Relaxed point defects in Mn32Co31 (Im-3m)

Each is one defect in a periodic cell, named by the atoms that it adds and removes. Nearby atoms may have rearranged, and its site needn't be the most stable one. Unless it was free, the lattice is the bulk crystal's, which may come from another functional.

One interstitial H atom (Co31HMn32, net moment 128.9 μB), relaxed in r2SCAN with the lattice free:
64
Lattice="5.6756 5.6791 -5.6791 5.6756 5.6791 5.6791 5.6756 -5.6791 5.6791" pbc="T T T"
Co 5.679 5.676 -2.802
Mn 4.255 4.252 -1.427
Mn 7.101 4.253 -1.431
Mn 7.101 7.099 -1.431
Co 2.834 2.831 -0.009
Co 5.678 2.837 -0.009
Co 8.518 2.836 -0.009
Co 5.679 5.676 -0.009
Co 8.515 5.676 -0.009
Co 8.518 8.516 -0.009
Mn 1.386 1.379 1.372
Mn 4.258 1.419 1.413
Mn 7.095 1.423 1.417
Mn 9.973 1.402 1.395
Mn 4.255 4.252 1.409
Mn 7.101 4.253 1.412
Mn 9.93 4.258 1.415
Mn 7.101 7.099 1.412
Mn 9.93 7.094 1.415
Mn 9.973 9.951 1.395
Co 2.834 -0.003 2.825
Co 5.678 -0.003 2.831
Co 8.518 -0.003 2.83
Co 2.839 2.835 2.828
Co 5.678 2.84 2.834
Co 8.515 2.839 2.832
Co 11.354 2.833 2.827
Co 5.679 5.676 2.784
Co 8.51 5.676 2.836
Co 11.354 5.676 2.83
Co 8.515 8.514 2.832
Co 11.354 8.519 2.827
Mn 4.255 -1.421 4.246
Mn 7.101 -1.424 4.247
Mn 4.255 1.415 4.246
Mn 7.101 1.418 4.247
Mn 12.771 4.25 4.244
Mn 9.933 4.254 4.248
Mn 9.933 7.098 4.248
Mn 12.771 7.102 4.244
Mn 9.93 1.421 4.252
Mn 4.298 4.272 4.265
Mn 7.061 4.294 4.288
Mn 7.061 7.058 4.288
Co 5.679 -2.796 5.67
Co 5.679 -0.003 5.67
Co 8.515 -0.003 5.67
Co 5.679 2.79 5.67
Co 8.51 2.842 5.67
Co 11.354 2.836 5.67
Co 8.56 5.676 5.67
Co 11.36 5.676 5.67
Co 14.147 5.676 5.67
H 15.763 5.676 5.67
Mn 7.101 -1.424 7.093
Mn 7.101 1.418 7.093
Mn 9.93 1.421 7.088
Mn 12.771 4.25 7.096
Mn 7.061 4.294 7.052
Mn 9.933 4.254 7.092
Co 8.518 -0.003 8.51
Co 8.515 2.839 8.507
Co 11.354 2.833 8.513
Mn 9.973 1.402 9.945
